Relaxed structures: ZnAs2

Films of ZnAs2 were cut with (001) or (100) faces. Each has the bulk's composition, and bare surfaces. The in-plane lattice was held at the bulk's, and all atoms relaxed.

ZnAs2 (P43212), relaxed in HSE06:
{"group": "P4_32_12", "cell": {"a": 5.399, "c": 19.508}, "sites": [["As", "8b", 0.0025, 0.9811, 0.8738], ["As", "8b", 0.1744, 0.6892, 0.4445], ["Zn", "8b", 0.1407, 0.3496, 0.1986]]}

ZnAs2 (P43212), relaxed in PBEsol:
{"group": "P4_32_12", "cell": {"a": 5.348, "c": 19.3}, "sites": [["As", "8b", 0.0068, 0.9788, 0.8737], ["As", "8b", 0.1723, 0.6885, 0.4458], ["Zn", "8b", 0.1394, 0.3504, 0.1987]]}

ZnAs2 (P43212), relaxed in r2SCAN+D3(BJ)-ATM:
{"group": "P4_32_12", "cell": {"a": 5.351, "c": 19.268}, "sites": [["As", "8b", 0.0048, 0.9798, 0.8736], ["As", "8b", 0.1728, 0.6885, 0.4456], ["Zn", "8b", 0.14, 0.3503, 0.1985]]}

The (001) surface of ZnAs2 (P43212), 9.7 Å film, relaxed in HSE06:
12
Lattice="5.3985 0 0 0 5.3985 0 0 0 20.6715" pbc="T T F"
As 3.863 1.096 6.356
Zn 2.186 4.806 6.905
As 0.045 0.022 7.914
As 2.842 2.658 7.872
As 1.021 1.757 9.254
Zn 4.648 3.513 9.339
Zn 1.886 0.75 11.333
As 3.642 4.378 11.418
As 2.74 2.556 12.799
As 5.376 5.354 12.758
Zn 0.593 3.213 13.766
As 4.302 1.536 14.315

The (001) surface of ZnAs2 (P43212), 9.7 Å film, relaxed in PBEsol:
12
Lattice="5.3476 0 0 0 5.3476 0 0 0 20.6715" pbc="T T F"
As 3.841 1.1 6.364
Zn 2.189 4.79 6.953
As 0.052 0.005 7.939
As 2.829 2.657 7.895
As 1.005 1.75 9.291
Zn 4.611 3.479 9.352
Zn 1.868 0.737 11.32
As 3.597 4.342 11.38
As 5.343 5.296 12.733
As 2.691 2.518 12.776
Zn 0.557 3.159 13.718
As 4.248 1.507 14.307

The (001) surface of ZnAs2 (P43212), 9.7 Å film, relaxed in r2SCAN:
12
Lattice="5.3754 0 0 0 5.3754 0 0 0 20.6715" pbc="T T F"
As 3.846 1.092 6.369
Zn 2.185 4.796 6.937
As 0.053 0.012 7.933
As 2.834 2.661 7.884
As 1.011 1.754 9.281
Zn 4.629 3.495 9.341
Zn 1.88 0.746 11.331
As 3.621 4.364 11.39
As 5.364 5.322 12.738
As 2.714 2.541 12.787
Zn 0.579 3.19 13.735
As 4.283 1.529 14.303

The (001) surface of ZnAs2 (P43212), 9.7 Å film, relaxed in r2SCAN+D3(BJ)-ATM:
12
Lattice="5.3515 0 0 0 5.3515 0 0 0 20.6715" pbc="T T F"
As 3.835 1.092 6.372
Zn 2.177 4.776 6.943
As 0.052 0.011 7.942
As 2.824 2.651 7.893
As 1.007 1.749 9.288
Zn 4.611 3.481 9.347
Zn 1.87 0.741 11.324
As 3.603 4.344 11.383
As 5.34 5.299 12.73
As 2.7 2.528 12.778
Zn 0.575 3.175 13.728
As 4.26 1.517 14.299

The (100) surface of ZnAs2 (P43212), 8.0 Å film, relaxed in HSE06:
36
Lattice="5.3985 0 0 0 19.5121 0 0 0 20.3627" pbc="T T F"
As 3.878 0.409 6.457
As 5.169 2.221 6.867
As 1.489 14.533 6.909
As 0.005 16.385 7.092
Zn 1.727 0.845 7.471
As 4.972 8.319 7.519
Zn 1.658 7.277 7.663
Zn 4.182 10.62 8.089
As 0.436 12.514 8.164
Zn 3.458 15.286 8.319
As 3.7 6.417 8.434
Zn 4.33 3.789 8.606
As 0.868 18.189 8.654
As 2.034 10.992 9.24
As 2.322 2.496 9.358
As 2.653 17.094 9.844
Zn 0.794 8.866 9.925
As 4.716 13.718 9.934
As 0.682 3.962 10.428
Zn 4.605 18.622 10.438
As 2.746 7.338 10.518
As 3.077 12.252 11.004
As 3.365 1.236 11.123
As 4.53 8.432 11.709
Zn 1.068 13.545 11.757
As 1.698 16.173 11.929
Zn 1.94 5.53 12.044
As 4.963 2.758 12.199
Zn 1.217 0.864 12.274
Zn 3.741 17.033 12.7
As 0.426 18.075 12.844
Zn 3.672 10.601 12.891
As 5.393 6.629 13.271
As 3.909 4.777 13.454
As 0.23 11.977 13.496
As 1.52 10.165 13.905

The (100) surface of ZnAs2 (P43212), 8.0 Å film, relaxed in PBEsol:
36
Lattice="5.3476 0 0 0 19.3 0 0 0 20.3627" pbc="T T F"
As 3.856 0.254 6.742
As 1.483 14.432 6.949
As 5.128 2.133 6.996
As 5.329 16.279 7.161
As 4.901 8.183 7.392
Zn 1.725 0.847 7.58
Zn 1.622 7.21 7.815
As 0.42 12.376 8.129
Zn 4.226 10.391 8.232
Zn 3.418 15.145 8.334
As 3.677 6.285 8.417
Zn 4.326 3.797 8.639
As 0.84 18.073 8.739
As 2.041 10.871 9.222
As 2.335 2.509 9.347
Zn 0.789 8.82 9.841
As 4.662 13.605 9.91
As 2.649 16.911 9.877
As 0.685 3.955 10.452
As 2.699 7.261 10.486
Zn 4.559 18.47 10.522
As 3.013 12.159 11.016
As 3.306 1.221 11.141
As 4.507 8.423 11.624
Zn 1.022 13.447 11.724
As 1.671 15.935 11.946
Zn 1.93 5.495 12.029
Zn 1.121 0.741 12.131
As 4.927 2.726 12.234
Zn 3.725 16.86 12.547
Zn 3.623 10.497 12.783
As 0.446 17.833 12.971
As 0.018 6.629 13.202
As 3.864 4.782 13.413
As 0.22 11.783 13.366
As 1.492 9.904 13.621

The (100) surface of ZnAs2 (P43212), 8.0 Å film, relaxed in r2SCAN:
36
Lattice="5.3754 0 0 0 19.3645 0 0 0 20.3627" pbc="T T F"
As 3.814 0.386 6.514
As 5.123 2.192 6.927
As 1.51 14.449 6.908
As 0.017 16.287 7.106
Zn 1.71 0.884 7.513
As 4.922 8.22 7.461
Zn 1.613 7.216 7.769
As 0.425 12.395 8.134
Zn 4.193 10.469 8.154
Zn 3.457 15.179 8.306
As 3.662 6.326 8.435
Zn 4.324 3.79 8.633
As 0.876 18.097 8.687
As 2.034 10.888 9.234
As 2.329 2.502 9.367
As 2.669 16.961 9.838
Zn 0.781 8.813 9.903
As 4.701 13.628 9.907
As 0.674 3.946 10.456
As 2.707 7.279 10.525
Zn 4.594 18.495 10.46
As 3.047 12.185 10.996
As 3.341 1.206 11.129
As 4.499 8.415 11.675
Zn 1.051 13.472 11.73
As 1.713 16.008 11.928
Zn 1.918 5.497 12.056
Zn 1.183 0.786 12.208
As 4.951 2.713 12.228
Zn 3.762 16.898 12.594
Zn 3.666 10.567 12.85
As 0.454 17.902 12.902
As 5.358 6.604 13.256
As 0.252 11.874 13.436
As 3.865 4.767 13.455
As 1.561 10.068 13.849

The (100) surface of ZnAs2 (P43212), 8.0 Å film, relaxed in r2SCAN+D3(BJ)-ATM:
36
Lattice="5.3515 0 0 0 19.2694 0 0 0 20.3627" pbc="T T F"
As 3.815 0.368 6.54
As 5.117 2.186 6.928
As 1.507 14.373 6.915
As 0.014 16.216 7.111
Zn 1.712 0.866 7.536
As 4.895 8.18 7.456
Zn 1.598 7.165 7.769
As 0.421 12.345 8.143
Zn 4.176 10.419 8.16
Zn 3.443 15.106 8.312
As 3.646 6.285 8.433
Zn 4.31 3.779 8.624
As 0.871 18.01 8.702
As 2.026 10.839 9.236
As 2.322 2.496 9.364
As 2.66 16.874 9.846
Zn 0.778 8.772 9.892
As 4.679 13.575 9.917
As 0.672 3.94 10.446
As 2.692 7.239 10.516
Zn 4.574 18.407 10.47
As 3.03 12.131 10.999
As 3.326 1.204 11.127
As 4.481 8.375 11.661
Zn 1.042 13.414 11.738
As 1.706 15.92 11.929
Zn 1.908 5.472 12.051
Zn 1.175 0.784 12.203
As 4.93 2.71 12.219
Zn 3.753 16.8 12.593
Zn 3.639 10.501 12.827
As 0.456 17.815 12.907
As 5.337 6.581 13.251
As 3.845 4.739 13.447
As 0.235 11.821 13.435
As 1.537 10.003 13.823
